Relaxed structures: SrBi2O6

One point defect at a time was put into SrBi2O6: O vacancy; Bi vacancy; Li interstitial. The perfect cell has 36 atoms. Its lattice was held, and the atoms relaxed.

SrBi2O6 (P63/mcm), relaxed in r2SCAN:
{"group": "P6_3/mcm", "cell": {"a": 5.547, "c": 10.945}, "sites": [["Bi", "4d", "1/3", "2/3", 0], ["O", "12k", 0, 0.3695, 0.1068], ["Sr", "2a", 0, 0, 0.25]]}

SrBi2O6 (P63/mcm), relaxed in r2SCAN+D3(BJ)-ATM:
{"group": "P6_3/mcm", "cell": {"a": 5.537, "c": 10.882}, "sites": [["Bi", "4d", "1/3", "2/3", 0], ["O", "12k", 0, 0.3693, 0.1073], ["Sr", "2a", 0, 0, 0.25]]}

A neutral O vacancy in SrBi2O6 (P63/mcm), 36-atom cell, relaxed in r2SCAN:
35
Lattice="5.547 0 0 -2.7735 4.8039 0 0 0 21.8903" pbc="T T T"
Bi 2.934 1.56 0.275
O 1.862 3.406 1.032
O -0.691 2.118 1.335
Sr 5.398 0.089 2.792
O 1.959 0.053 4.226
O 4.36 1.821 4.296
O 1.603 3.061 4.28
Bi -0.144 3.25 5.441
Bi 2.626 1.647 5.469
O 3.345 0.04 6.622
O 0.863 1.802 6.606
O 3.648 3.103 6.6
Sr 5.463 0.02 8.239
O 3.764 3.013 9.75
O 0.992 1.778 9.754
O 0.673 4.797 9.76
Bi 2.736 1.597 10.938
Bi -0.04 3.194 10.936
O 4.488 1.76 12.098
O 1.714 3.031 12.094
O -0.773 4.797 12.089
Sr 2.792 4.763 13.718
O -0.966 1.725 15.238
O 1.815 2.954 15.235
O -0.654 4.743 15.235
Bi 2.84 1.536 16.424
Bi 0.069 3.141 16.411
O 1.089 1.71 17.58
O -1.674 2.967 17.583
O 0.815 4.737 17.564
Sr -2.665 4.709 19.195
O 0.737 4.757 20.604
O 1.158 1.589 20.743
O 3.849 2.901 20.814
Bi 0.218 3.104 21.65

A neutral O vacancy in SrBi2O6 (P63/mcm), 36-atom cell, relaxed in PBEsol:
35
Lattice="5.5471 0 0 -2.7735 4.8039 0 0 0 21.7833" pbc="T T T"
Bi 2.963 1.55 0.255
O 1.867 3.397 1.061
O -0.661 2.051 1.314
Sr 5.381 0.084 2.8
O 1.943 0.053 4.19
O 4.339 1.826 4.256
O 1.585 3.063 4.25
Bi 2.608 1.647 5.447
Bi -0.162 3.25 5.42
O 3.332 0.04 6.61
O 0.84 1.793 6.59
O 3.627 3.107 6.588
Sr 5.456 0.021 8.206
O 0.987 1.776 9.693
O 3.759 3.019 9.689
O 0.674 4.8 9.699
Bi 2.733 1.599 10.886
Bi -0.043 3.196 10.885
O -0.78 4.799 12.047
O 4.488 1.758 12.056
O 1.714 3.038 12.052
Sr 2.79 4.765 13.652
O -0.966 1.722 15.146
O 1.817 2.962 15.145
O -0.661 4.745 15.143
Bi 2.839 1.538 16.341
Bi 0.068 3.144 16.328
O 1.084 1.708 17.505
O -1.678 2.97 17.511
O 0.811 4.739 17.497
Sr -2.652 4.713 19.095
O 0.786 4.764 20.5
O 1.194 1.599 20.595
O -1.675 2.94 20.713
Bi 0.249 3.095 21.545

A neutral O vacancy in SrBi2O6 (P63/mcm), 36-atom cell, relaxed in r2SCAN+D3(BJ)-ATM:
35
Lattice="5.5371 0 0 -2.7685 4.7952 0 0 0 21.7638" pbc="T T T"
Bi 2.904 1.559 0.292
O 1.843 3.407 1.022
O -0.718 2.148 1.351
Sr 5.41 0.09 2.763
O 1.976 0.052 4.187
O 1.622 3.054 4.241
O 4.375 1.81 4.264
Bi 2.641 1.643 5.433
Bi -0.123 3.243 5.401
O 3.36 0.038 6.585
O 0.882 1.798 6.568
O 3.661 3.099 6.561
Sr 5.465 0.018 8.186
O 0.997 1.773 9.69
O 3.764 3.006 9.686
O 0.679 4.787 9.695
Bi 2.738 1.592 10.873
Bi -0.033 3.187 10.871
O 4.488 1.754 12.033
O 1.719 3.026 12.028
O -0.766 4.787 12.025
Sr 2.786 4.754 13.638
O -0.972 1.721 15.147
O 1.804 2.947 15.144
O -0.662 4.734 15.146
Bi 2.828 1.533 16.333
Bi 0.062 3.135 16.319
O 1.079 1.707 17.491
O -1.679 2.962 17.491
O 0.81 4.728 17.47
Sr -2.678 4.699 19.09
O 0.705 4.753 20.478
O 1.126 1.572 20.644
O 3.816 2.884 20.687
Bi 0.189 3.103 21.525

A neutral Bi vacancy in SrBi2O6 (P63/mcm), 36-atom cell, spin-polarized, relaxed in r2SCAN:
{"group": "P312", "cell": {"a": 5.547, "c": 21.89}, "sites": [["Bi", "1d", "1/3", "2/3", 0.5], ["Bi", "1e", "2/3", "1/3", 0], ["Bi", "1f", "2/3", "1/3", 0.5], ["Bi", "2h", "1/3", "2/3", 0.2534], ["Bi", "2i", "2/3", "1/3", 0.2534], ["O", "6l", 0.0003, 0.3678, 0.6935], ["O", "6l", 0.3396, 0.0464, 0.0552], ["O", "6l", 0.37, 0, 0.5532], ["O", "6l", 0.3769, 0.0001, 0.1997], ["Sr", "2g", 0, 0, 0.1332], ["Sr", "2g", 0, 0, 0.3769]]}

A neutral Bi vacancy in SrBi2O6 (P63/mcm), 36-atom cell, spin-polarized, relaxed in PBEsol:
{"group": "P312", "cell": {"a": 5.547, "c": 21.783}, "sites": [["Bi", "1d", "1/3", "2/3", 0.5], ["Bi", "1e", "2/3", "1/3", 0], ["Bi", "1f", "2/3", "1/3", 0.5], ["Bi", "2h", "1/3", "2/3", 0.2563], ["Bi", "2i", "2/3", "1/3", 0.2557], ["O", "6l", 0, 0.369, 0.5537], ["O", "6l", 0.0008, 0.3733, 0.202], ["O", "6l", 0.3681, 0.0009, 0.6904], ["O", "6l", 0.3687, 0.074, 0.0631], ["Sr", "2g", 0, 0, 0.1362], ["Sr", "2g", 0, 0, 0.3781]]}

A neutral Bi vacancy in SrBi2O6 (P63/mcm), 36-atom cell, spin-polarized, relaxed in r2SCAN+D3(BJ)-ATM:
{"group": "P312", "cell": {"a": 5.537, "c": 21.764}, "sites": [["Bi", "1d", "1/3", "2/3", 0.5], ["Bi", "1e", "2/3", "1/3", 0], ["Bi", "1f", "2/3", "1/3", 0.5], ["Bi", "2h", "1/3", "2/3", 0.2533], ["Bi", "2i", "2/3", "1/3", 0.2534], ["O", "6l", 0, 0.3698, 0.5535], ["O", "6l", 0, 0.3675, 0.6933], ["O", "6l", 0.3396, 0.0441, 0.0552], ["O", "6l", 0.3773, 0.0002, 0.1992], ["Sr", "2g", 0, 0, 0.133], ["Sr", "2g", 0, 0, 0.3769]]}

A neutral Li interstitial in SrBi2O6 (P63/mcm), 36-atom cell, relaxed in r2SCAN:
{"group": "P-31m", "cell": {"a": 5.547, "c": 21.89}, "sites": [["Bi", "2c", "1/3", "2/3", 0], ["Bi", "2d", "1/3", "2/3", 0.5], ["Bi", "4h", "1/3", "2/3", 0.2535], ["Li", "1a", 0, 0, 0], ["O", "6k", 0, 0.3352, 0.0505], ["O", "6k", 0, 0.3655, 0.6941], ["O", "6k", 0, 0.3701, 0.5533], ["O", "6k", 0, 0.3763, 0.1989], ["Sr", "2e", 0, 0, 0.1361], ["Sr", "2e", 0, 0, 0.3778]]}

A neutral Li interstitial in SrBi2O6 (P63/mcm), 36-atom cell, relaxed in PBEsol:
{"group": "P-31m", "cell": {"a": 5.547, "c": 21.783}, "sites": [["Bi", "2c", "1/3", "2/3", 0], ["Bi", "2d", "1/3", "2/3", 0.5], ["Bi", "4h", "1/3", "2/3", 0.2535], ["Li", "1a", 0, 0, 0], ["O", "6k", 0, 0.3342, 0.051], ["O", "6k", 0, 0.3642, 0.6935], ["O", "6k", 0, 0.3693, 0.5541], ["O", "6k", 0, 0.3758, 0.1981], ["Sr", "2e", 0, 0, 0.1365], ["Sr", "2e", 0, 0, 0.3779]]}

A neutral Li interstitial in SrBi2O6 (P63/mcm), 36-atom cell, relaxed in r2SCAN+D3(BJ)-ATM:
{"group": "P-31m", "cell": {"a": 5.537, "c": 21.764}, "sites": [["Bi", "2c", "1/3", "2/3", 0], ["Bi", "2d", "1/3", "2/3", 0.5], ["Bi", "4h", "1/3", "2/3", 0.2534], ["Li", "1a", 0, 0, 0], ["O", "6k", 0, 0.3349, 0.0507], ["O", "6k", 0, 0.365, 0.694], ["O", "6k", 0, 0.37, 0.5536], ["O", "6k", 0, 0.3769, 0.1984], ["Sr", "2e", 0, 0, 0.136], ["Sr", "2e", 0, 0, 0.3777]]}
